Relaxed structures: P63/mmc BN(0001) on P3121 GaPO4(0001)

8 cells of BN(0001) on 2 of GaPO4(0001), with [11-20] along [1-210]; the film is strained by −3.2% and −3.2% in the plane and −1.8% along its normal. The learned potential PET-MAD placed the film on the substrate, for up to three pairs of terminations. DFT then relaxed up to 6 Å on each side of the interface, with the rest of the substrate held and the rest of the film rigid, and the same atoms of each slab alone.

The interface (48 B, 12 Ga, 48 N, 48 O and 12 P atoms), relaxed in r2SCAN+rVV10:
168
Lattice="2.4212 4.1936 0 -7.2635 4.1936 0 0 0 53.76" pbc="T T F"
O -1.464 2.099 7.005
O -3.895 6.525 7.258
O 0.728 1.826 8.287
P -0.837 1.949 8.304
Ga -5.223 7.281 8.273
O -1.665 5.71 8.373
P -3.115 5.874 8.464
O -3.901 4.631 8.929
O 1.206 4.619 8.945
O -1.217 2.87 9.489
O -3.678 7.025 9.566
Ga -0.253 4.249 10.184
Ga -5.021 4.179 10.274
O -6.046 5.518 10.957
O -1.23 5.543 10.958
O 0.737 3.635 11.662
O -4.097 3.656 11.756
P -3.514 2.301 12.145
P 1.329 2.301 12.145
O -2.047 2.497 12.537
O -4.468 6.691 12.537
O 0.598 1.702 13.35
O -1.823 5.895 13.35
Ga -1.096 1.898 13.983
Ga -3.517 6.092 13.983
O -4.194 4.527 14.616
O 0.649 4.527 14.616
O -1.139 3.021 15.429
O -3.56 7.215 15.429
P -5.078 4.194 15.822
P -0.236 4.194 15.822
O -5.982 5.366 16.215
O -1.139 5.366 16.215
O -4.194 3.86 17.028
O 0.649 3.86 17.028
Ga -3.517 2.295 17.661
Ga 1.325 2.295 17.661
O -1.823 2.492 18.294
O -4.244 6.685 18.294
O 0.374 1.696 19.107
O -2.047 5.89 19.107
P -1.093 1.893 19.499
P -3.514 6.086 19.499
O -4.077 4.718 19.892
O 0.765 4.718 19.892
O -1.246 2.825 20.705
O -3.667 7.018 20.705
Ga -5.071 4.194 21.338
Ga -0.229 4.194 21.338
O -6.089 5.562 21.971
O -1.246 5.562 21.971
O -4.077 3.67 22.784
O 0.765 3.67 22.784
P -3.557 2.289 23.196
P 1.319 2.294 23.189
O -4.5 6.703 23.625
O -2.088 2.47 23.652
O 0.552 1.67 24.375
O -1.898 5.859 24.355
Ga -1.126 1.703 24.985
Ga -3.555 6.096 25.094
O 0.6 4.292 25.558
O -4.216 4.483 25.565
O -3.49 7.165 26.538
O -1.256 2.894 26.582
P -0.267 4.141 26.809
P -5.108 4.265 26.837
O -1.176 5.367 26.981
O -5.957 5.392 27.261
Ga -2.804 2.602 27.866
O -4.035 3.891 27.959
O 0.602 3.996 28.035
B 0.205 4.366 29.513
N -2.334 1.71 29.603
N -1.119 3.765 29.785
B -1.054 2.36 29.926
N 0.113 1.668 30.278
N 1.319 3.777 30.308
B -2.248 4.431 30.34
B -3.475 2.341 30.359
B 0.118 0.257 30.459
B 1.337 2.378 30.47
N -2.245 5.828 30.55
N -3.425 3.709 30.694
B -3.484 6.543 30.729
N -5.919 3.759 30.753
B -4.681 4.439 30.768
N -4.713 5.853 30.764
N -1.538 2.618 33.428
N -0.328 4.716 33.43
B -0.316 1.913 33.509
B 0.894 4.01 33.502
N -0.311 0.512 33.602
B -2.748 1.919 33.587
N 0.9 2.609 33.602
B -1.537 4.016 33.583
N -3.938 2.606 33.898
B -6.377 4.015 33.883
N -2.727 4.704 33.892
B -5.167 6.112 33.882
B -3.946 4.009 33.973
N -5.166 4.714 34.016
B -2.735 6.106 33.975
N -3.956 6.811 34.018
B -0.276 0.496 37.1
N -2.697 1.894 37.1
N -0.276 1.894 37.1
B -3.908 2.593 37.1
B -1.487 2.593 37.1
B 0.934 2.593 37.1
N -6.329 3.991 37.1
N -3.908 3.991 37.1
N -1.487 3.991 37.1
N 0.934 3.991 37.1
B -5.118 4.69 37.1
B -2.697 4.69 37.1
B -0.276 4.69 37.1
N -5.118 6.088 37.1
N -2.697 6.088 37.1
B -3.908 6.787 37.1
N -0.276 0.496 40.277
B -2.697 1.894 40.277
B -0.276 1.894 40.277
N -3.908 2.593 40.277
N -1.487 2.593 40.277
N 0.934 2.593 40.277
B -6.329 3.991 40.277
B -3.908 3.991 40.277
B -1.487 3.991 40.277
B 0.934 3.991 40.277
N -5.118 4.69 40.277
N -2.697 4.69 40.277
N -0.276 4.69 40.277
B -5.118 6.088 40.277
B -2.697 6.088 40.277
N -3.908 6.787 40.277
B -0.277 0.484 43.532
N -2.698 1.882 43.534
N -0.277 1.882 43.534
B -3.909 2.581 43.532
B -1.488 2.581 43.532
B 0.934 2.581 43.532
N -6.33 3.979 43.534
N -3.909 3.979 43.534
N -1.488 3.979 43.534
N 0.933 3.979 43.534
B -5.119 4.678 43.532
B -2.698 4.678 43.532
B -0.277 4.678 43.532
N -5.12 6.076 43.534
N -2.698 6.076 43.534
B -3.909 6.775 43.532
N -0.276 0.509 46.798
B -2.697 1.907 46.802
B -0.276 1.907 46.802
N -3.908 2.606 46.798
N -1.487 2.605 46.798
N 0.934 2.605 46.798
B -6.329 4.003 46.802
B -3.908 4.003 46.802
B -1.486 4.003 46.802
B 0.935 4.003 46.802
N -5.118 4.702 46.798
N -2.697 4.702 46.798
N -0.276 4.702 46.798
B -5.118 6.1 46.802
B -2.697 6.1 46.802
N -3.908 6.799 46.798

The strained slab of P63/mmc BN(0001) alone (48 B and 48 N atoms), relaxed in r2SCAN+rVV10:
96
Lattice="2.4212 4.1936 0 -7.2635 4.1936 0 0 0 30.24" pbc="T T F"
B -0.415 0.579 6.81
N -0.427 1.984 6.793
B 0.795 2.676 6.81
N 0.783 4.081 6.793
N -6.462 4.07 6.929
N -5.251 6.167 6.929
B -1.626 2.676 7.068
B -5.257 4.773 7.1
B -0.415 4.773 7.067
B -4.047 6.87 7.1
N -2.832 1.975 7.226
N -1.622 4.072 7.226
B -4.048 2.676 7.363
N -4.06 4.081 7.378
B -2.837 4.773 7.363
N -2.849 6.178 7.378
N -0.265 0.496 10.216
B -0.272 1.898 10.237
N 0.945 2.593 10.216
B 0.938 3.995 10.237
N -1.485 2.598 10.347
N -0.274 4.694 10.347
B -6.327 3.996 10.437
B -5.116 6.093 10.437
B -2.694 1.898 10.462
B -1.483 3.995 10.462
N -5.12 4.697 10.567
N -3.91 6.794 10.567
N -3.899 2.594 10.655
B -3.906 3.996 10.651
N -2.688 4.691 10.655
B -2.696 6.093 10.651
B -0.276 0.504 13.756
N -2.697 1.902 13.756
N -0.276 1.902 13.756
B -3.908 2.601 13.756
B -1.487 2.601 13.756
B 0.935 2.601 13.756
N -6.329 3.999 13.756
N -3.908 3.999 13.756
N -1.487 3.999 13.756
N 0.935 3.999 13.756
B -5.118 4.698 13.756
B -2.697 4.698 13.756
B -0.276 4.698 13.756
N -5.118 6.096 13.756
N -2.697 6.096 13.756
B -3.908 6.795 13.756
N -0.276 0.504 16.933
B -2.697 1.902 16.933
B -0.276 1.902 16.933
N -3.908 2.601 16.933
N -1.487 2.601 16.933
N 0.935 2.601 16.933
B -6.329 3.999 16.933
B -3.908 3.999 16.933
B -1.487 3.999 16.933
B 0.935 3.999 16.933
N -5.118 4.698 16.933
N -2.697 4.698 16.933
N -0.276 4.698 16.933
B -5.118 6.096 16.933
B -2.697 6.096 16.933
N -3.908 6.795 16.933
B -0.277 0.492 20.189
N -2.698 1.89 20.19
N -0.277 1.89 20.19
B -3.908 2.589 20.189
B -1.487 2.589 20.189
B 0.934 2.589 20.189
N -6.33 3.987 20.19
N -3.909 3.987 20.19
N -1.488 3.987 20.19
N 0.933 3.987 20.19
B -5.119 4.686 20.189
B -2.698 4.686 20.189
B -0.277 4.686 20.189
N -5.12 6.084 20.19
N -2.698 6.084 20.19
B -3.908 6.783 20.189
N -0.276 0.517 23.455
B -2.697 1.915 23.458
B -0.276 1.915 23.458
N -3.908 2.614 23.455
N -1.487 2.614 23.455
N 0.935 2.614 23.455
B -6.329 4.011 23.458
B -3.908 4.011 23.458
B -1.486 4.011 23.458
B 0.935 4.011 23.458
N -5.118 4.71 23.455
N -2.697 4.71 23.455
N -0.276 4.71 23.455
B -5.118 6.108 23.458
B -2.697 6.108 23.458
N -3.908 6.807 23.455
